Relaxed point defects in TiSe3TeLi3Na (Pnma)

Each is one defect in a periodic cell, named by the atoms that it adds and removes. Nearby atoms may have rearranged, and its site needn't be the most stable one. Unless it was free, the lattice is the bulk crystal's, which may come from another functional.

Te in place of one Li atom (Li23Na8Se24Te9Ti8, charge +1), loosely relaxed in r2SCAN+rVV10:
72
Lattice="0 8.693 -7.0482 0 8.693 7.0482 14.6208 0 0" pbc="T T T"
Na 7.759 8.692 -6.937
Li 11.99 8.668 -6.116
Se 2.306 8.876 -5.336
Te 6.203 10.819 -5.323
Se 6.067 6.424 -4.968
Se 9.751 8.83 -4.949
Li 8.637 6.503 -4.506
Li 4.704 8.6 -4.536
Ti 8.634 10.845 -4.332
Na 14.548 8.649 -3.59
Li 9.971 4.287 -2.61
Ti 6.057 6.528 -2.579
Li 5.954 10.918 -2.568
Li 9.934 12.991 -2.515
Li 9.93 8.802 -2.392
Se 4.962 13.323 -2.088
Se 5.023 8.577 -1.953
Se 8.476 10.911 -1.946
Se 5 4.559 -1.762
Te 1.212 6.503 -1.83
Se 12.302 4.506 -1.678
Te 8.556 6.516 -1.742
Se 12.311 8.534 -1.666
Se 12.309 13.304 -1.699
Se 1.189 10.946 -1.618
Se 1.264 2.184 -1.445
Li 2.625 8.81 -1.217
Li 13.236 10.919 -1.185
Li 2.651 13.023 -1.056
Li 13.329 2.216 -1.024
Ti 13.346 6.522 -0.958
Ti 13.384 15.281 -0.951
Li 2.637 4.297 -0.913
Na 7.134 13.129 -0.064
Na 7.192 8.641 0.049
Na 7.453 4.377 0.083
Ti 1.176 10.931 0.749
Ti 1.277 2.198 0.941
Li 11.976 4.42 0.899
Li 11.943 8.63 0.882
Li 11.848 13.176 0.859
Li 1.28 6.43 0.955
Li 1.336 15.247 1.025
Se 2.166 8.825 1.333
Se 13.361 6.536 1.429
Se 13.377 15.226 1.425
Se 2.303 12.865 1.535
Se 2.337 4.204 1.65
Te 13.324 10.922 1.643
Te 13.403 2.213 1.762
Se 6.274 6.43 1.875
Se 9.587 8.851 1.882
Se 9.418 12.762 1.853
Se 9.718 4.115 1.968
Te 5.861 10.738 2.026
Li 4.757 4.424 2.377
Li 8.717 6.426 2.484
Ti 8.528 10.764 2.721
Li 4.502 13.152 2.758
Na 14.559 8.733 3.427
Na 14.618 4.443 3.474
Te 4.096 8.972 3.458
Na 14.607 13.018 3.472
Ti 5.956 6.658 4.226
Li 10.023 8.654 4.432
Li 6.056 10.965 5.015
Se 8.654 10.808 5.072
Te 8.453 6.525 5.212
Te 1.283 6.63 5.232
Se 12.328 8.597 5.404
Se 5.24 8.541 5.785
Li 2.659 8.817 6.255

Te in place of one Li atom (Li23Na8Se24Te9Ti8, charge +3), relaxed in r2SCAN+rVV10:
72
Lattice="0 8.693 -7.0482 0 8.693 7.0482 14.6208 0 0" pbc="T T T"
Na 7.634 8.682 -6.946
Li 11.995 8.542 -6.103
Se 2.324 8.732 -5.372
Te 13.437 10.769 -5.357
Se 6.213 6.612 -5.123
Se 9.746 8.956 -5.06
Li 8.773 6.591 -4.57
Li 4.721 8.67 -4.601
Ti 8.609 10.947 -4.445
Na 14.607 4.386 -3.457
Na 14.544 8.56 -3.529
Na 14.536 12.914 -3.517
Ti 6.107 6.537 -2.732
Li 10.026 4.31 -2.578
Li 5.938 10.937 -2.635
Li 9.953 13.047 -2.584
Li 9.968 8.891 -2.494
Se 4.992 4.48 -2.077
Se 8.455 10.973 -2.057
Se 5.062 8.553 -2.04
Se 4.995 13.326 -2.031
Te 8.571 6.551 -1.821
Te 1.216 15.064 -1.739
Se 12.355 4.469 -1.61
Te 1.285 6.526 -1.591
Se 12.29 8.461 -1.582
Se 12.259 13.093 -1.59
Se 1.337 2.084 -1.526
Li 6.16 2.315 -1.427
Se 1.203 10.774 -1.433
Li 13.292 2.087 -1.112
Li 2.802 8.75 -1.035
Li 13.211 10.776 -1.009
Li 2.712 12.86 -1.015
Li 2.72 4.265 -0.87
Ti 13.326 15.092 -0.87
Ti 13.36 6.482 -0.827
Na 7.298 8.698 -0.126
Na 7.321 13.171 -0.144
Na 7.367 4.62 0.12
Ti 1.314 2.051 0.906
Li 11.973 4.321 0.944
Ti 1.165 10.834 0.907
Li 11.898 8.544 0.966
Li 11.866 13.035 0.962
Li 1.243 15.195 1.057
Li 1.214 6.181 1.153
Se 13.345 15.1 1.522
Te 6.134 2.22 1.561
Se 13.331 6.457 1.568
Te 5.944 10.866 1.565
Se 2.354 4.024 1.706
Se 2.437 8.828 1.743
Se 2.33 12.755 1.689
Se 9.542 8.976 1.826
Te 13.359 10.806 1.832
Se 9.65 4.268 1.904
Se 6.012 6.644 1.908
Se 9.492 12.841 1.879
Li 4.746 13.344 2.349
Li 4.702 4.463 2.448
Li 8.625 6.614 2.375
Ti 8.48 10.885 2.705
Te 3.791 10.39 3.347
Na 14.503 8.512 3.549
Ti 5.987 6.631 4.231
Li 10.054 8.768 4.373
Te 8.439 6.634 5.127
Se 4.892 8.767 5.1
Se 8.64 10.865 5.06
Se 12.297 8.416 5.44
Li 2.557 8.568 6.195

Te in place of one Li atom (Li23Na8Se24Te9Ti8, charge -1), relaxed in r2SCAN+rVV10:
72
Lattice="0 8.693 -7.0482 0 8.693 7.0482 14.6208 0 0" pbc="T T T"
Li 11.953 8.657 -6.132
Se 2.234 8.875 -5.293
Te 6.175 10.833 -5.241
Se 6.084 6.466 -4.981
Se 9.736 8.877 -4.99
Li 4.69 8.588 -4.58
Li 8.63 6.569 -4.548
Ti 8.642 10.907 -4.346
Na 14.514 8.692 -3.539
Li 9.971 4.326 -2.678
Ti 6.021 6.485 -2.613
Li 9.918 13.114 -2.569
Li 9.917 8.81 -2.413
Li 6.018 10.906 -2.446
Se 4.981 8.538 -1.981
Se 8.578 10.966 -1.97
Se 4.976 13.267 -2.021
Se 5.003 4.435 -1.912
Te 1.228 6.504 -1.813
Te 8.52 6.521 -1.754
Se 12.298 4.512 -1.651
Te 1.173 15.204 -1.687
Se 12.306 8.526 -1.622
Se 1.197 10.928 -1.574
Se 12.278 13.215 -1.645
Se 1.211 2.173 -1.428
Li 2.639 8.819 -1.144
Li 13.263 10.886 -1.076
Li 13.276 2.182 -1.024
Li 2.699 12.998 -0.975
Li 2.683 4.259 -0.935
Ti 13.362 6.514 -0.921
Ti 13.297 15.232 -0.893
Na 7.855 0.287 -0.086
Na 7.278 13.234 -0.056
Na 7.321 4.317 -0.001
Na 7.086 8.541 0.109
Ti 1.24 10.887 0.813
Li 11.951 4.44 0.921
Li 11.958 8.606 0.947
Li 11.961 13.101 0.927
Ti 1.239 2.192 0.952
Li 1.341 6.494 0.982
Li 1.272 15.214 1.096
Se 2.287 8.853 1.394
Se 13.405 6.516 1.466
Se 13.322 15.23 1.498
Se 2.316 4.198 1.646
Te 6.14 10.964 1.602
Se 2.308 12.87 1.61
Se 9.597 8.891 1.745
Te 13.38 10.851 1.738
Te 13.349 2.214 1.773
Se 9.645 12.99 1.819
Se 9.662 4.206 1.899
Se 6.14 6.404 1.893
Li 8.6 6.525 2.427
Li 4.721 4.399 2.49
Ti 8.583 10.94 2.466
Li 4.655 13.057 2.582
Na 14.605 4.392 3.524
Na 0.107 8.739 3.542
Na 14.617 13.004 3.513
Te 4.037 8.693 3.846
Ti 5.873 6.668 4.275
Li 9.979 8.792 4.29
Li 5.955 10.701 4.488
Se 8.574 10.925 4.875
Te 8.46 6.644 5.154
Se 12.287 8.569 5.388
Se 5.208 8.297 6.166
Li 2.63 8.728 6.257

Te in place of one Li atom (Li23Na8Se24Te9Ti8, charge -3), loosely relaxed in r2SCAN+rVV10:
72
Lattice="0 8.693 -7.0482 0 8.693 7.0482 14.6208 0 0" pbc="T T T"
Li 11.985 8.712 -5.944
Se 2.316 8.756 -5.164
Se 9.534 8.886 -5.152
Te 13.556 10.868 -5.154
Se 6.124 6.465 -5.027
Li 8.711 6.493 -4.591
Li 4.686 8.541 -4.473
Ti 8.419 10.866 -4.429
Na 14.464 9.071 -2.825
Na 14.472 12.666 -2.828
Li 10.176 4.27 -2.668
Ti 6.094 6.463 -2.634
Li 5.698 10.865 -2.581
Li 10.099 12.68 -2.552
Li 10.097 9.052 -2.55
Se 12.083 7.496 -2.318
Se 12.087 14.236 -2.314
Se 8.167 10.867 -2.086
Se 5.043 4.46 -1.885
Se 5.015 8.446 -1.896
Se 5.012 13.283 -1.898
Te 8.584 6.5 -1.796
Te 1.274 6.422 -1.744
Te 11.894 10.864 -1.659
Se 12.355 4.024 -1.482
Se 1.682 10.864 -1.379
Se 1.578 2.171 -1.23
Ti 13.347 6.146 -0.996
Ti 13.346 15.59 -0.993
Li 13.753 2.173 -0.802
Li 2.717 8.621 -0.801
Li 2.715 13.111 -0.803
Li 2.755 4.35 -0.687
Na 7.372 4.3 -0.07
Na 7.359 8.71 -0.056
Na 7.359 13.022 -0.056
Li 11.987 8.798 0.171
Li 11.99 12.934 0.172
Ti 1.421 10.866 0.998
Li 11.986 4.329 1.1
Li 1.125 6.483 1.122
Li 1.128 15.256 1.123
Ti 1.442 2.174 1.154
Se 13.165 6.643 1.334
Se 13.168 15.095 1.338
Te 5.941 2.174 1.648
Te 13.546 10.865 1.644
Se 2.328 8.747 1.735
Te 6.11 10.868 1.732
Se 2.327 12.987 1.733
Se 9.716 8.88 1.791
Se 9.718 12.852 1.793
Se 9.535 4.152 1.893
Se 2.313 4.286 1.881
Se 6.123 6.569 2.019
Li 8.709 6.543 2.454
Ti 8.644 10.866 2.546
Li 4.683 4.497 2.574
Li 4.652 8.638 2.591
Li 4.65 13.094 2.592
Na 14.453 8.628 3.408
Na 14.447 13.113 3.397
Ti 6.093 6.572 4.413
Li 10.175 8.764 4.379
Li 6.064 10.866 4.519
Se 8.619 10.866 4.928
Se 5.045 8.577 5.163
Te 8.584 6.532 5.252
Te 1.274 6.618 5.306
Se 12.349 9.017 5.571
Li 2.759 8.689 6.365
Na 7.377 8.739 6.978

Te in place of one Li atom (Li23Na8Se24Te9Ti8, charge +2, atomic moments summing to 0.6 μB), loosely relaxed in r2SCAN+rVV10:
72
Lattice="0 8.693 -7.0482 0 8.693 7.0482 14.6208 0 0" pbc="T T T"
Na 7.594 8.663 -6.928
Li 11.988 8.677 -6.132
Se 2.314 8.878 -5.356
Se 9.705 8.836 -5.045
Se 6.099 6.436 -4.94
Li 8.666 6.519 -4.473
Li 4.684 8.582 -4.483
Ti 8.604 10.843 -4.387
Na 14.528 8.664 -3.616
Li 10.02 12.899 -2.576
Li 9.973 4.27 -2.534
Ti 6.086 6.526 -2.549
Li 9.958 8.777 -2.5
Li 6.001 10.841 -2.532
Se 8.53 10.874 -1.995
Se 5.03 8.554 -1.877
Se 5.053 13.18 -1.863
Se 5.012 4.556 -1.751
Te 1.214 6.531 -1.817
Se 12.324 4.515 -1.699
Te 8.576 6.523 -1.691
Se 12.304 8.551 -1.689
Se 12.313 13.299 -1.683
Te 8.601 15.155 -1.747
Se 1.155 10.996 -1.614
Se 1.319 2.186 -1.476
Li 2.604 8.866 -1.3
Li 13.203 10.917 -1.177
Li 13.363 2.22 -1.067
Ti 13.336 6.541 -0.969
Li 2.648 13.046 -1.032
Ti 13.393 15.28 -0.953
Li 2.649 4.32 -0.9
Na 7.312 8.769 -0.025
Na 7.311 13.033 -0.013
Na 7.406 4.358 0.054
Ti 1.122 10.993 0.741
Li 11.925 8.648 0.85
Ti 1.288 2.194 0.919
Li 11.952 4.42 0.866
Li 11.87 13.209 0.871
Li 1.221 6.362 0.958
Li 1.327 15.271 1.006
Se 2.081 8.819 1.273
Se 13.325 6.551 1.42
Se 13.382 15.244 1.426
Se 2.281 12.886 1.548
Te 6.123 2.146 1.736
Te 13.407 2.22 1.719
Se 2.326 4.203 1.664
Te 13.312 10.939 1.659
Se 9.663 4.145 1.923
Se 9.578 8.851 1.908
Te 5.892 10.914 1.937
Se 9.484 12.759 1.927
Se 6.135 6.48 2.122
Li 8.734 6.474 2.492
Li 4.653 4.37 2.595
Ti 8.542 10.776 2.757
Li 4.451 13.254 2.782
Te 4.149 8.939 3.017
Na 14.506 8.722 3.427
Na 14.565 4.438 3.46
Na 14.613 13.053 3.474
Ti 6.118 6.478 4.518
Li 10.047 8.689 4.461
Li 6.038 10.956 4.962
Se 8.622 10.789 5.11
Te 1.279 6.617 5.205
Se 12.341 8.598 5.399
Se 5.167 8.488 5.564
Li 2.641 8.78 6.218

Te in place of one Li atom (Li23Na8Se24Te9Ti8, charge -2, atomic moments summing to 0.8 μB), relaxed in r2SCAN+rVV10:
72
Lattice="0 8.693 -7.0482 0 8.693 7.0482 14.6208 0 0" pbc="T T T"
Li 11.962 8.658 -6.012
Se 2.299 8.801 -5.297
Se 9.546 8.89 -5.156
Se 6.112 6.475 -5.043
Li 8.693 6.503 -4.608
Li 4.648 8.546 -4.501
Ti 8.412 10.866 -4.463
Na 14.575 4.392 -3.522
Na 0.036 8.971 -3.139
Na 0.035 12.764 -3.139
Li 10.108 4.269 -2.673
Ti 6.089 6.479 -2.651
Li 9.941 9.02 -2.564
Li 5.712 10.866 -2.59
Li 9.943 12.71 -2.565
Se 8.19 10.866 -2.098
Se 12.11 7.959 -1.952
Se 12.107 13.781 -1.953
Se 5.049 4.474 -1.892
Se 5 8.461 -1.925
Se 4.997 13.269 -1.926
Te 8.59 6.518 -1.815
Te 12.11 10.87 -1.799
Te 1.285 6.51 -1.722
Te 1.283 15.228 -1.721
Se 12.337 4.274 -1.547
Se 1.444 2.171 -1.407
Se 1.596 10.865 -1.364
Li 13.544 2.174 -0.999
Ti 13.384 6.332 -0.877
Ti 13.382 15.405 -0.876
Li 2.711 4.329 -0.827
Li 2.739 8.672 -0.78
Li 2.735 13.062 -0.782
Na 7.365 4.335 -0.056
Na 7.307 8.696 -0.051
Na 7.307 13.035 -0.052
Li 12.038 8.835 0.559
Li 12.041 12.897 0.555
Ti 1.358 2.173 0.984
Li 11.963 4.381 1.034
Ti 1.401 10.865 1.003
Li 1.202 6.508 1.133
Li 1.2 15.227 1.134
Se 13.251 6.596 1.499
Se 13.25 15.137 1.5
Te 5.942 2.173 1.631
Te 13.482 2.174 1.745
Se 2.351 8.78 1.75
Te 6.107 10.867 1.735
Se 2.349 12.952 1.748
Se 2.297 4.238 1.75
Se 9.692 8.87 1.783
Te 13.544 10.865 1.796
Se 9.695 12.862 1.785
Se 9.547 4.148 1.892
Se 6.111 6.56 2.003
Li 8.691 6.534 2.438
Li 4.646 4.492 2.546
Ti 8.635 10.866 2.54
Li 4.675 8.644 2.595
Li 4.673 13.089 2.597
Na 14.574 8.647 3.528
Ti 6.087 6.557 4.395
Li 10.105 8.767 4.374
Li 6.064 10.866 4.531
Se 8.627 10.867 4.924
Te 8.588 6.517 5.231
Se 5.05 8.563 5.155
Se 12.332 8.769 5.503
Li 2.714 8.711 6.224
Na 7.365 8.703 6.992

Te in place of one Ti atom (Li24Na8Se24Te9Ti7, charge +2), relaxed in r2SCAN+rVV10:
72
Lattice="0 8.693 -7.0482 0 8.693 7.0482 14.6208 0 0" pbc="T T T"
Li 11.852 8.506 -6.273
Se 2.273 8.841 -5.347
Te 6.156 10.862 -5.261
Se 9.688 8.83 -5.107
Se 6.037 6.558 -4.972
Li 8.622 6.494 -4.542
Li 4.801 8.701 -4.368
Ti 8.647 10.838 -4.37
Na 14.558 4.561 -3.656
Na 14.509 8.704 -3.471
Na 14.484 13.04 -3.468
Li 9.946 4.293 -2.634
Ti 6.054 6.524 -2.579
Li 9.974 8.72 -2.522
Li 9.976 12.974 -2.517
Li 6.062 10.866 -2.404
Se 8.618 10.849 -1.999
Se 5.05 4.483 -1.856
Se 5.017 13.184 -1.859
Te 1.27 6.572 -1.773
Se 5.019 8.544 -1.841
Te 1.262 15.166 -1.78
Te 8.564 15.201 -1.751
Se 12.316 4.602 -1.747
Te 8.556 6.509 -1.741
Se 1.273 2.178 -1.604
Se 12.312 8.59 -1.603
Se 12.306 13.165 -1.583
Li 13.084 2.186 -1.522
Se 1.197 10.864 -1.427
Li 2.745 4.392 -1.001
Ti 13.375 6.575 -0.94
Li 2.701 8.819 -0.891
Li 13.283 10.875 -0.921
Li 2.7 12.913 -0.9
Ti 13.373 15.18 -0.926
Na 7.377 0.035 -0.018
Na 7.403 4.288 -0.017
Na 7.307 8.659 0.047
Na 7.305 13.07 0.046
Li 11.87 4.563 0.743
Te 1.063 2.167 0.879
Li 1.256 6.628 0.99
Li 11.934 8.638 0.962
Ti 1.249 10.864 0.969
Li 11.938 13.118 0.982
Li 1.261 15.098 0.983
Se 13.359 6.495 1.447
Se 13.37 15.267 1.462
Te 13.037 2.203 1.748
Se 2.242 4.185 1.745
Se 2.315 8.861 1.703
Se 2.316 12.869 1.696
Te 6.077 10.866 1.768
Se 9.752 4.129 1.943
Se 9.611 8.84 1.873
Te 13.383 10.872 1.895
Se 9.609 12.885 1.872
Se 6.069 6.468 2.057
Li 8.655 6.515 2.494
Li 4.694 8.614 2.595
Ti 8.581 10.862 2.604
Li 4.682 13.104 2.616
Li 4.802 4.34 2.654
Na 14.545 8.485 3.395
Ti 6.067 6.502 4.45
Li 9.944 8.737 4.417
Li 6.042 10.863 4.56
Se 8.607 10.863 4.996
Se 5.057 8.541 5.17
Se 12.312 8.462 5.323
Li 2.751 8.651 6.026

Te in place of one Ti atom (Li24Na8Se24Te9Ti7, charge +4), loosely relaxed in r2SCAN+rVV10:
72
Lattice="0 8.693 -7.0482 0 8.693 7.0482 14.6208 0 0" pbc="T T T"
Na 7.444 8.872 -6.824
Li 11.877 8.492 -6.125
Te 6.106 10.998 -5.143
Se 6.181 6.67 -4.97
Se 9.789 9.033 -4.952
Li 8.739 6.636 -4.453
Li 4.877 8.702 -4.36
Ti 8.627 10.992 -4.239
Na 14.292 4.7 -3.636
Na 14.436 12.8 -3.385
Na 14.15 8.646 -3.314
Ti 6.105 6.647 -2.566
Li 9.856 4.347 -2.446
Li 9.965 8.869 -2.377
Li 9.943 13.098 -2.378
Li 2.588 4.299 -2.35
Li 6.036 10.904 -2.336
Se 5.021 4.64 -1.895
Se 8.58 10.981 -1.857
Te 1.146 6.589 -1.799
Se 4.973 8.625 -1.83
Te 1.25 15.065 -1.764
Se 4.947 13.213 -1.743
Se 12.228 4.461 -1.598
Te 8.563 6.619 -1.635
Te 8.406 15.291 -1.534
Se 12.283 13.049 -1.406
Li 13.24 2.095 -1.263
Se 12.207 8.499 -1.234
Se 1.134 10.841 -1.074
Li 13.263 10.774 -0.864
Ti 13.315 6.418 -0.81
Li 2.667 8.754 -0.848
Ti 13.354 15.102 -0.834
Li 2.681 12.848 -0.684
Na 7.323 4.468 0.115
Na 7.37 8.818 0.064
Na 7.335 13.025 0.158
Se 2.964 4.328 0.802
Li 11.797 4.249 0.907
Li 1.311 6.3 0.98
Li 1.391 15.089 1.041
Li 11.859 13.2 1.134
Li 11.766 8.153 1.232
Ti 1.339 10.789 1.315
Te 14.279 1.88 1.424
Se 13.429 15.262 1.539
Se 13.411 6.12 1.558
Te 2.358 2.143 1.73
Se 2.307 8.604 1.705
Te 6.053 10.896 1.918
Se 2.398 12.887 1.867
Se 9.635 4.341 2.107
Se 9.584 8.881 2.085
Te 13.323 10.711 2.123
Se 9.596 12.907 2.051
Se 6.05 6.623 2.352
Li 4.68 8.677 2.415
Li 4.851 13.265 2.552
Li 4.702 4.546 2.706
Li 8.577 6.611 2.721
Ti 8.557 10.9 2.797
Na 14.214 8.057 3.358
Se 0.446 10.734 4.033
Li 2.309 8.882 4.221
Li 9.87 8.799 4.634
Ti 5.918 6.579 4.72
Li 6.029 11.096 4.705
Se 8.53 10.916 5.192
Se 4.756 8.799 5.389
Se 12.235 8.37 5.474
Se 2.786 8.831 6.815

Te in place of one Ti atom (Li24Na8Se24Te9Ti7, charge -2), relaxed in r2SCAN+rVV10:
72
Lattice="0 8.693 -7.0482 0 8.693 7.0482 14.6208 0 0" pbc="T T T"
Li 11.873 8.716 -5.981
Se 2.466 8.162 -5.329
Se 9.435 8.747 -5.302
Te 6.05 10.866 -5.279
Se 6.118 6.459 -5.01
Li 8.632 6.456 -4.562
Te 12.756 10.863 -4.634
Li 4.693 8.554 -4.473
Ti 8.62 10.867 -4.538
Na 0.067 8.686 -3.808
Li 10.039 8.784 -2.783
Li 10.038 12.949 -2.782
Ti 6.082 6.509 -2.631
Li 10.051 4.224 -2.499
Li 6.04 10.864 -2.518
Se 8.609 10.867 -2.144
Se 4.975 4.525 -1.915
Se 5.062 8.532 -1.88
Se 5.062 13.195 -1.878
Te 1.126 6.53 -1.796
Te 8.58 6.512 -1.778
Se 12.215 13.36 -1.655
Se 12.212 8.366 -1.65
Se 1.313 10.865 -1.63
Li 13.233 10.861 -1.628
Se 12.369 4.272 -1.482
Se 1.48 2.171 -1.408
Li 2.655 8.725 -1.027
Li 2.655 13.007 -1.027
Ti 13.273 6.402 -0.88
Ti 13.27 15.326 -0.884
Li 2.676 4.47 -0.79
Li 13.719 2.168 -0.297
Na 7.179 4.394 -0.003
Na 7.379 8.722 -0.017
Na 7.38 12.997 -0.019
Na 7.18 17.338 -0.002
Ti 1.215 10.864 0.756
Li 11.932 8.612 0.862
Li 11.931 13.116 0.855
Li 1.122 6.741 0.983
Li 1.118 14.989 0.976
Te 2.144 2.169 1.147
Li 11.876 4.319 1.075
Se 13.248 6.528 1.507
Se 13.243 15.204 1.502
Se 2.284 8.91 1.574
Te 13.343 10.866 1.588
Se 2.279 12.821 1.576
Se 9.437 4.293 1.747
Se 2.468 4.868 1.722
Te 6.058 10.862 1.768
Se 9.639 8.883 1.939
Se 9.64 12.848 1.939
Se 6.119 6.574 2.042
Li 8.632 6.581 2.492
Li 4.694 4.482 2.579
Li 4.585 8.584 2.569
Li 4.584 13.144 2.566
Ti 8.548 10.866 2.664
Na 0.069 4.341 3.243
Na 14.617 8.86 3.62
Na 14.616 12.872 3.621
Ti 6.081 6.526 4.421
Li 10.047 8.815 4.548
Li 5.922 10.865 4.58
Se 8.496 10.867 5.041
Se 4.975 8.511 5.136
Te 1.123 6.509 5.249
Te 8.58 6.526 5.275
Se 12.365 8.762 5.557
Li 2.674 8.568 6.255

Te in place of one Ti atom (Li24Na8Se24Te9Ti7, charge -4), loosely relaxed in r2SCAN+rVV10:
72
Lattice="0 8.693 -7.0482 0 8.693 7.0482 14.6208 0 0" pbc="T T T"
Li 11.926 8.695 -6.036
Se 9.513 8.672 -5.292
Te 6.282 10.872 -5.261
Se 2.559 8.024 -5.212
Te 2.54 10.856 -5.129
Se 6.106 6.478 -4.948
Te 12.814 10.861 -4.751
Ti 8.853 10.872 -4.553
Li 8.607 6.449 -4.508
Li 4.681 8.733 -4.395
Na 0.179 8.764 -3.804
Li 10.03 8.714 -2.756
Li 10.026 13.028 -2.753
Ti 6.04 6.535 -2.58
Li 10.013 4.235 -2.472
Li 6.172 10.871 -2.535
Se 8.73 10.871 -2.139
Se 4.915 4.593 -1.834
Te 1.115 6.456 -1.781
Se 5.1 8.602 -1.827
Se 5.096 13.14 -1.828
Te 8.55 6.522 -1.74
Se 12.229 8.397 -1.696
Se 12.227 13.327 -1.694
Te 8.552 15.221 -1.739
Se 1.213 10.864 -1.601
Li 13.192 10.861 -1.641
Se 12.331 4.317 -1.539
Li 2.612 8.723 -1.126
Li 2.61 13.003 -1.123
Ti 13.282 6.418 -0.937
Ti 13.279 15.308 -0.94
Li 13.86 2.167 -0.452
Li 2.413 3.925 -0.494
Na 7.342 13.031 0.044
Na 7.17 4.469 0.063
Na 7.343 8.72 0.052
Na 7.162 17.27 0.059
Li 11.915 8.608 0.818
Ti 1.186 10.86 0.755
Li 11.919 13.118 0.82
Li 1.13 6.704 0.947
Li 1.127 15.016 0.943
Li 11.932 4.341 1.02
Se 13.251 6.54 1.456
Se 2.291 8.894 1.459
Te 13.293 10.861 1.515
Se 2.289 12.826 1.461
Se 13.25 15.193 1.452
Se 9.518 4.377 1.758
Se 2.556 4.993 1.838
Te 6.017 10.873 1.851
Se 9.609 8.898 1.966
Se 9.61 12.844 1.964
Se 6.103 6.569 2.102
Li 8.606 6.599 2.541
Li 4.476 8.54 2.649
Li 4.47 13.211 2.649
Li 4.689 4.322 2.653
Ti 8.505 10.872 2.699
Na 0.175 4.265 3.248
Na 0.061 8.953 3.603
Na 0.058 12.771 3.606
Ti 6.038 6.514 4.47
Li 10.012 8.814 4.576
Li 5.83 10.873 4.676
Se 8.46 10.872 5.071
Se 4.914 8.458 5.214
Se 1.307 10.86 5.207
Te 1.113 6.574 5.264
Se 12.33 8.715 5.502
Li 2.411 9.1 6.556

Te in place of one Ti atom (Li24Na8Se24Te9Ti7, charge +1, atomic moments summing to 0.6 μB), loosely relaxed in r2SCAN+rVV10:
72
Lattice="0 8.693 -7.0482 0 8.693 7.0482 14.6208 0 0" pbc="T T T"
Li 11.88 8.552 -6.218
Se 2.353 8.686 -5.358
Te 6.103 10.857 -5.274
Te 13.137 10.869 -5.266
Se 9.645 8.844 -5.13
Se 6.057 6.528 -4.972
Li 8.627 6.505 -4.549
Li 4.743 8.662 -4.401
Ti 8.597 10.854 -4.401
Na 14.563 4.488 -3.618
Na 14.563 8.684 -3.518
Li 9.962 4.283 -2.612
Ti 6.058 6.519 -2.587
Li 9.965 8.741 -2.557
Li 9.966 12.968 -2.556
Li 6.026 10.861 -2.44
Se 8.583 10.857 -2.025
Se 5.043 4.492 -1.862
Se 5.024 8.532 -1.851
Se 5.023 13.188 -1.861
Te 1.233 6.562 -1.768
Te 1.234 15.179 -1.773
Te 8.559 15.2 -1.753
Se 12.319 4.554 -1.701
Te 8.552 6.51 -1.748
Se 1.315 2.18 -1.597
Se 12.306 8.572 -1.635
Se 12.299 13.176 -1.621
Se 1.227 10.867 -1.456
Li 13.23 2.181 -1.295
Li 2.728 4.395 -0.959
Li 13.298 10.873 -0.992
Ti 13.351 6.558 -0.938
Li 2.693 8.794 -0.913
Li 2.692 12.942 -0.918
Ti 13.352 15.189 -0.931
Na 7.363 0.006 -0.003
Na 7.359 4.309 0.006
Na 7.31 8.673 0.04
Na 7.304 13.043 0.04
Li 11.884 4.496 0.82
Te 1.215 2.174 0.933
Li 11.931 8.648 0.933
Ti 1.253 10.868 0.934
Li 11.933 13.102 0.947
Li 1.245 6.618 0.997
Li 1.25 15.118 0.994
Se 13.337 6.519 1.448
Se 13.346 15.231 1.456
Se 2.331 4.357 1.72
Se 2.31 8.865 1.673
Se 2.31 12.872 1.67
Te 6.071 10.861 1.783
Te 13.39 10.87 1.816
Se 9.658 4.166 1.917
Se 9.612 8.847 1.885
Se 9.61 12.877 1.885
Se 6.07 6.494 2.066
Li 8.641 6.515 2.493
Li 4.742 4.369 2.633
Li 4.668 8.613 2.606
Ti 8.575 10.861 2.615
Li 4.661 13.101 2.62
Na 14.56 8.558 3.433
Na 14.523 4.368 3.534
Li 9.961 8.744 4.438
Ti 6.065 6.505 4.45
Li 6.026 10.86 4.578
Se 8.59 10.862 5.003
Se 5.048 8.531 5.174
Se 12.318 8.5 5.356
Li 2.731 8.657 6.07

Te in place of one Ti atom (Li24Na8Se24Te9Ti7, charge -1, atomic moments summing to 0.6 μB), loosely relaxed in r2SCAN+rVV10:
72
Lattice="0 8.693 -7.0482 0 8.693 7.0482 14.6208 0 0" pbc="T T T"
Li 11.945 8.708 -6.035
Se 2.406 8.208 -5.27
Te 5.993 10.866 -5.27
Se 9.531 8.85 -5.208
Se 6.131 6.487 -4.993
Te 13.169 10.859 -4.912
Li 8.665 6.494 -4.557
Ti 8.511 10.865 -4.466
Li 4.672 8.547 -4.437
Na 0 8.529 -3.689
Li 9.947 8.759 -2.658
Li 9.948 12.971 -2.66
Ti 6.087 6.5 -2.615
Li 10.026 4.227 -2.542
Li 5.968 10.865 -2.465
Se 8.545 10.867 -2.08
Se 4.989 4.514 -1.911
Se 5.052 8.506 -1.861
Se 5.053 13.224 -1.86
Te 1.143 6.472 -1.761
Te 8.582 6.491 -1.757
Se 12.257 8.431 -1.732
Se 12.258 13.296 -1.733
Se 12.354 4.338 -1.559
Se 1.326 10.864 -1.623
Li 13.312 10.862 -1.503
Se 1.513 2.171 -1.266
Li 2.653 8.715 -1.032
Li 2.653 13.016 -1.032
Ti 13.277 6.446 -0.927
Ti 13.275 15.284 -0.929
Li 2.726 4.453 -0.724
Li 13.589 2.17 -0.639
Na 7.237 4.367 0.007
Na 7.364 8.694 -0.002
Na 7.363 13.036 -0.001
Na 7.238 17.362 0.007
Li 11.899 8.656 0.803
Ti 1.235 10.864 0.762
Li 11.9 13.073 0.801
Li 11.948 4.326 1.017
Li 1.127 6.739 0.985
Li 1.125 14.99 0.979
Te 1.909 2.17 1.277
Se 13.232 6.566 1.457
Se 13.231 15.165 1.454
Se 2.289 8.906 1.573
Te 13.367 10.866 1.562
Se 2.287 12.824 1.574
Se 9.531 4.187 1.839
Se 2.4 4.822 1.787
Te 6.058 10.868 1.756
Se 9.632 8.873 1.917
Se 9.633 12.858 1.918
Se 6.13 6.547 2.055
Li 8.665 6.542 2.49
Li 4.669 4.49 2.613
Li 4.608 8.586 2.557
Ti 8.551 10.865 2.637
Li 4.604 13.145 2.557
Na 14.616 4.498 3.362
Na 14.565 8.778 3.496
Na 14.565 12.956 3.497
Ti 6.088 6.535 4.433
Li 10.022 8.81 4.505
Li 5.944 10.865 4.557
Se 8.511 10.867 5.019
Se 4.99 8.521 5.136
Te 8.58 6.544 5.289
Te 1.14 6.563 5.281
Se 12.351 8.699 5.486
Li 2.726 8.582 6.319
